Relaxed point defects in MgHg2Cd2Te5 (I-4m2)

Each is one defect in a periodic cell, named by the atoms that it adds and removes. Nearby atoms may have rearranged, and its site needn't be the most stable one. Unless it was free, the lattice is the bulk crystal's, which may come from another functional.

One interstitial C atom (CCd10Hg10Mg5Te25, charge +2), loosely relaxed in r2SCAN+rVV10:
51
Lattice="9.2116 4.6058 0 4.6058 -9.2116 0 2.3029 2.3029 -16.217" pbc="T T T"
Mg 11.597 2.449 -16.203
Te 11.605 0.041 -14.808
Te 6.894 -4.56 -14.728
Te 11.581 -4.603 -14.72
Te 6.821 0.109 -14.661
Te 11.617 4.711 -14.517
Cd 9.248 -4.254 -13.284
Cd 9.268 0.199 -13.319
Cd 13.818 0.135 -13.083
Cd 9.211 4.675 -13.025
Cd 4.692 0.411 -12.813
Te 9.124 -2.058 -11.596
Te 13.649 -2.196 -11.456
Te 4.643 -2.125 -11.507
Te 9.432 2.312 -11.48
Te 4.377 2.849 -11.206
Hg 6.909 -2.588 -9.984
Hg 11.263 -2.148 -9.874
C 5.967 3.014 -9.914
Hg 7.445 1.421 -9.795
Hg 11.701 2.049 -9.806
Hg 6.359 -6.943 -9.503
Te 11.132 -4.735 -8.585
Te 2.444 -0.104 -8.28
Te 6.755 -4.615 -8.087
Te 11.621 -0.07 -8.052
Te 7.118 -0.508 -7.967
Hg 4.756 0.175 -6.635
Hg 8.992 -4.489 -6.45
Hg 9.409 -0.003 -6.352
Hg 9.738 4.581 -6.32
Hg 4.604 -4.442 -6.22
Te 4.566 -6.917 -4.9
Te 9.164 2.319 -4.854
Te 4.604 2.367 -4.926
Te 9.29 -2.317 -4.767
Te 4.613 -2.089 -4.819
Cd 6.89 -6.856 -3.27
Cd 6.922 -2.262 -3.188
Cd 2.288 -2.248 -3.229
Cd 6.842 2.309 -3.221
Cd 11.576 -2.346 -3.104
Te 11.582 -4.658 -1.553
Te 6.893 -4.584 -1.595
Te 6.987 0.045 -1.566
Te 2.309 0.067 -1.628
Te 11.537 0.055 -1.63
Mg 9.236 -4.604 -0.089
Mg 4.621 0.025 -0.107
Mg 4.585 -4.518 -0.024
Mg 0.062 0.001 -0.003

One interstitial C atom (CCd10Hg10Mg5Te25, charge +4), loosely relaxed in r2SCAN+rVV10:
51
Lattice="9.2116 4.6058 0 4.6058 -9.2116 0 2.3029 2.3029 -16.217" pbc="T T T"
Mg 11.569 -2.309 -16.195
Mg 2.326 2.267 -16.214
Te 6.983 -4.575 -14.77
Te 6.923 0.044 -14.656
Te 11.528 0.043 -14.663
Te 11.455 4.548 -14.672
Te 11.52 -4.623 -14.626
Cd 9.232 -0.467 -13.262
Cd 4.567 0.052 -13.169
Cd 13.912 0.109 -13.222
Cd 9.201 -4.523 -13.082
Cd 9.201 4.687 -13.058
Te 4.756 -2.242 -11.548
Te 13.814 -2.175 -11.542
Te 4.371 2.322 -11.534
Te 9.179 -2.362 -11.27
Te 9.187 2.642 -10.844
Hg 11.596 -2.19 -9.953
Hg 11.885 1.779 -9.949
Hg 6.749 -6.997 -9.839
Hg 6.824 -2.428 -9.712
Hg 6.294 2.204 -9.675
C 9.24 3.853 -9.154
Te 12.067 -4.746 -8.294
Te 11.051 4.366 -8.282
Te 6.989 -4.74 -8.18
Te 6.859 -0.058 -8.191
Te 11.526 -0.144 -8.046
Hg 4.71 -4.54 -6.591
Hg 9.138 0.062 -6.558
Hg 8.809 -4.526 -6.117
Hg 5.025 -0.044 -6.135
Hg 9.393 4.766 -5.783
Te 4.572 -2.38 -4.825
Te 9.257 -2.176 -4.846
Te 9.206 2.236 -4.814
Te 4.587 2.312 -4.8
Te 4.639 -6.628 -4.672
Cd 6.92 -2.323 -3.197
Cd 6.911 2.355 -3.151
Cd 2.279 -2.322 -3.149
Cd 11.505 -2.288 -3.102
Cd 6.936 -6.921 -3.039
Te 6.876 0.004 -1.643
Te 6.971 -4.565 -1.535
Te 11.543 -4.589 -1.549
Te 2.323 -0.047 -1.543
Te 11.48 0.018 -1.524
Mg 4.615 -4.55 -0.069
Mg 9.135 -0.002 -0.071
Mg 4.644 0.027 -0.029

One interstitial C atom (CCd10Hg10Mg5Te25), loosely relaxed in r2SCAN+rVV10:
51
Lattice="9.2116 4.6058 0 4.6058 -9.2116 0 2.3029 2.3029 -16.217" pbc="T T T"
Mg 6.891 -6.874 -16.154
Mg 11.51 2.285 -16.204
Te 11.544 -4.609 -14.714
Te 6.968 -0.019 -14.698
Te 11.488 -0.02 -14.67
Te 11.524 4.588 -14.672
Te 6.907 -4.578 -14.607
Cd 4.651 -0.185 -13.105
Cd 9.287 -4.539 -13.04
Cd 9.218 -0.058 -12.973
Cd 13.759 -0.007 -13.009
Cd 9.217 4.498 -13.05
Te 4.726 2.214 -11.625
Te 13.811 -2.375 -11.479
Te 9.252 2.254 -11.36
Te 4.665 -2.351 -11.347
Te 9.14 -2.326 -11.315
Hg 7.052 -6.289 -10.235
Hg 11.526 -2.285 -9.821
Hg 6.881 2.208 -9.809
Hg 11.581 2.536 -9.72
Hg 6.861 -2.688 -9.437
C 6.934 -4.726 -8.805
Te 2.284 0.318 -8.32
Te 11.525 -4.644 -8.187
Te 6.877 -0.127 -8.202
Te 11.541 0.069 -8.195
Te 6.838 -5.337 -6.902
Hg 4.517 0.085 -6.69
Hg 9.195 0.075 -6.634
Hg 9.31 4.606 -6.612
Hg 9.702 -4.55 -6.103
Hg 4.15 -4.412 -6.1
Te 9.195 2.33 -4.904
Te 13.676 -2.371 -4.796
Te 9.208 -2.151 -4.814
Te 4.689 2.207 -4.752
Te 4.514 -2.048 -4.748
Cd 6.856 -6.919 -3.267
Cd 6.874 -2.313 -3.226
Cd 2.188 -2.238 -3.159
Cd 11.445 -2.275 -3.088
Cd 6.99 2.281 -3.144
Te 6.907 -4.624 -1.622
Te 11.517 -4.614 -1.534
Te 6.92 -0.029 -1.548
Te 2.256 0.055 -1.53
Te 11.517 0.057 -1.529
Mg 4.635 -4.628 -0.013
Mg 9.195 -4.607 -0.026
Mg 4.593 -0.013 -0.024

One interstitial C atom (CCd10Hg10Mg5Te25, charge -2), loosely relaxed in r2SCAN+rVV10:
51
Lattice="9.2116 4.6058 0 4.6058 -9.2116 0 2.3029 2.3029 -16.217" pbc="T T T"
Mg 6.907 -6.878 -16.203
Mg 6.958 -2.254 -16.205
Te 6.946 -4.568 -14.66
Te 11.571 -4.592 -14.674
Te 11.568 0.046 -14.747
Te 6.94 0.059 -14.653
Te 11.488 4.651 -14.663
Cd 9.301 0.148 -13.072
Cd 4.608 0.216 -13.053
Cd 9.274 -4.509 -13.015
Cd 13.828 -0.029 -13.047
Cd 9.236 4.705 -12.95
Te 4.272 -2.209 -11.614
Te 9.188 -2.155 -11.522
Te 9.128 2.394 -11.364
Te 13.819 -2.227 -11.3
Te 4.626 2.441 -11.348
Hg 6.478 -2.327 -10.075
Hg 6.962 -6.389 -9.657
Hg 11.376 -2.376 -9.729
Hg 11.35 2.301 -9.576
Hg 6.903 2.71 -9.534
Te 2.41 0.069 -8.162
Te 6.969 0.225 -8.209
Te 11.356 -0.038 -8.047
Te 7.685 -3.279 -7.92
C 6.843 -5.228 -7.814
Te 11.268 -4.406 -7.794
Hg 4.748 -5.051 -7.279
Hg 9.213 4.696 -6.683
Hg 4.759 -0.493 -6.616
Hg 8.063 -6.142 -6.356
Hg 8.984 -0.129 -6.195
Te 4.746 -2.722 -4.978
Te 9.343 2.372 -4.884
Te 4.667 -6.936 -4.778
Te 9.333 -2.533 -4.818
Te 4.735 1.726 -4.464
Cd 2.51 -2.294 -3.35
Cd 6.995 -2.279 -3.332
Cd 11.563 -2.204 -3.202
Cd 7.169 2.41 -3.151
Cd 6.872 -7.003 -3.068
Te 6.93 -4.588 -1.57
Te 6.977 -0.002 -1.59
Te 11.526 -4.539 -1.521
Te 2.32 -0.123 -1.48
Te 11.582 0.087 -1.543
Mg 9.206 -4.605 -0.015
Mg 4.674 0.029 -0.032
Mg 9.268 0.061 -0.041

One interstitial C atom (CCd10Hg10Mg5Te25, charge -1, atomic moments summing to 0.6 μB), loosely relaxed in r2SCAN+rVV10:
51
Lattice="9.2116 4.6058 0 4.6058 -9.2116 0 2.3029 2.3029 -16.217" pbc="T T T"
Mg 16.093 -2.259 -16.2
Te 6.944 -4.55 -14.657
Te 11.55 0.042 -14.723
Te 11.469 4.651 -14.671
Te 11.55 -4.576 -14.645
Te 6.905 0.066 -14.65
Cd 13.828 0.009 -13.056
Cd 4.573 0.224 -13.05
Cd 9.261 0.165 -13.081
Cd 9.245 -4.503 -12.99
Cd 9.23 4.679 -12.949
Te 4.324 -2.191 -11.573
Te 9.247 -2.127 -11.496
Te 13.843 -2.217 -11.33
Te 4.556 2.438 -11.317
Te 9.133 2.38 -11.342
Hg 6.594 -2.13 -10.118
Hg 11.488 -2.33 -9.718
Hg 6.861 -6.571 -9.582
Hg 11.384 2.323 -9.63
Hg 6.851 2.627 -9.6
Te 7.9 -3.475 -8.166
Te 6.963 0.175 -8.188
Te 2.38 0.047 -8.11
Te 11.444 0.004 -8.056
Te 11.326 -4.453 -7.872
C 6.888 -5.254 -7.781
Hg 4.813 -4.932 -7.148
Hg 4.738 -0.447 -6.575
Hg 9.196 4.673 -6.586
Hg 8.073 -6.16 -6.292
Hg 9.071 -0.101 -6.235
Te 4.726 -2.691 -4.952
Te 9.258 -2.552 -4.922
Te 9.319 2.356 -4.869
Te 4.643 -6.89 -4.833
Te 4.728 1.693 -4.422
Cd 2.471 -2.302 -3.315
Cd 6.994 -2.279 -3.311
Cd 11.492 -2.215 -3.293
Cd 6.837 -6.992 -3.069
Cd 7.155 2.4 -3.113
Te 6.922 -4.583 -1.572
Te 11.518 -4.502 -1.56
Te 6.964 -0.01 -1.574
Te 11.559 0.043 -1.583
Te 2.29 -0.111 -1.483
Mg 9.208 -4.6 -0.016
Mg 4.628 -4.547 -0.004
Mg 4.65 0.047 -0.02
Mg 9.264 0.049 -0.034

One interstitial C atom (CCd10Hg10Mg5Te25, charge +1, atomic moments summing to 0.6 μB), loosely relaxed in r2SCAN+rVV10:
51
Lattice="9.2116 4.6058 0 4.6058 -9.2116 0 2.3029 2.3029 -16.217" pbc="T T T"
Mg 6.902 -6.887 -16.181
Mg 6.914 -2.306 -16.188
Te 11.548 -4.617 -14.702
Te 6.926 0.011 -14.662
Te 11.478 -0.005 -14.691
Te 11.521 4.598 -14.665
Te 6.9 -4.595 -14.617
Cd 9.27 -4.585 -13.069
Cd 4.615 -0.054 -13.056
Cd 13.749 0 -13.051
Cd 9.21 0.006 -13.011
Cd 9.223 4.526 -13.048
Te 13.731 -2.336 -11.462
Te 4.68 2.287 -11.477
Te 4.614 -2.326 -11.399
Te 9.221 -2.314 -11.399
Te 9.227 2.282 -11.356
Hg 6.901 -6.36 -10.177
Hg 6.922 -2.613 -9.777
Hg 11.556 2.548 -9.753
Hg 11.488 -2.3 -9.724
Hg 6.909 2.124 -9.749
C 6.916 -4.607 -8.876
Te 2.313 0.315 -8.3
Te 11.592 -4.677 -8.187
Te 6.883 -0.204 -8.186
Te 11.451 0.094 -8.216
Te 6.908 -4.99 -6.958
Hg 4.533 0.005 -6.667
Hg 9.146 0.057 -6.568
Hg 9.361 4.549 -6.606
Hg 3.908 -4.56 -6.036
Hg 9.892 -4.602 -6.033
Te 9.219 2.319 -4.873
Te 4.525 -7.006 -4.8
Te 4.561 -2.17 -4.8
Te 9.24 -2.205 -4.797
Te 4.668 2.177 -4.774
Cd 6.886 -6.888 -3.217
Cd 2.252 -2.258 -3.159
Cd 6.9 -2.347 -3.204
Cd 6.976 2.27 -3.155
Cd 11.493 -2.295 -3.079
Te 6.897 -4.618 -1.567
Te 2.276 0.042 -1.55
Te 6.924 -0.042 -1.572
Te 11.518 -4.634 -1.539
Te 11.527 0.041 -1.535
Mg 9.208 -4.611 -0.013
Mg 4.607 -0.009 -0.033
Mg 9.21 -0.001 -0.005

One interstitial C atom (CCd10Hg10Mg5Te25, charge +3, atomic moments summing to 0.5 μB), loosely relaxed in r2SCAN+rVV10:
51
Lattice="9.2116 4.6058 0 4.6058 -9.2116 0 2.3029 2.3029 -16.217" pbc="T T T"
Mg 11.579 -2.269 -16.202
Te 6.985 -4.537 -14.759
Te 6.924 0.087 -14.672
Te 11.542 0.09 -14.667
Te 11.442 4.626 -14.68
Te 11.546 -4.571 -14.626
Cd 9.237 -0.369 -13.244
Cd 4.562 0.097 -13.178
Cd 13.918 0.114 -13.181
Cd 9.224 -4.451 -13.073
Cd 9.216 4.695 -12.986
Te 4.35 2.381 -11.552
Te 4.747 -2.198 -11.55
Te 13.773 -2.135 -11.493
Te 9.221 -2.277 -11.269
Te 9.134 2.651 -10.919
Hg 11.794 1.79 -10.059
Hg 6.741 -7.129 -9.816
Hg 11.6 -2.405 -9.798
Hg 6.854 -2.409 -9.738
Hg 6.263 2.242 -9.677
C 9.212 3.826 -9.162
Te 12.019 -4.751 -8.253
Te 11.069 4.348 -8.303
Te 7.005 -4.74 -8.247
Te 6.846 -0.037 -8.202
Te 11.538 -0.12 -8.114
Hg 4.72 -4.505 -6.674
Hg 9.171 0.14 -6.643
Hg 8.793 -4.475 -6.165
Hg 5.034 -0.051 -6.131
Hg 9.446 4.763 -5.847
Te 9.252 -2.127 -4.893
Te 4.581 -2.388 -4.828
Te 9.201 2.25 -4.812
Te 4.572 2.342 -4.843
Te 4.636 -6.618 -4.743
Cd 2.278 -2.307 -3.157
Cd 6.939 -2.294 -3.213
Cd 11.509 -2.261 -3.161
Cd 6.884 2.373 -3.181
Cd 6.918 -6.892 -3.088
Te 11.54 -4.555 -1.587
Te 6.98 -4.546 -1.554
Te 2.328 -0.012 -1.567
Te 6.886 0.03 -1.643
Te 11.496 0.026 -1.535
Mg 4.629 -4.522 -0.071
Mg 9.151 0.058 -0.062
Mg 4.625 -9.189 -0.021
Mg 4.642 0.082 -0.032
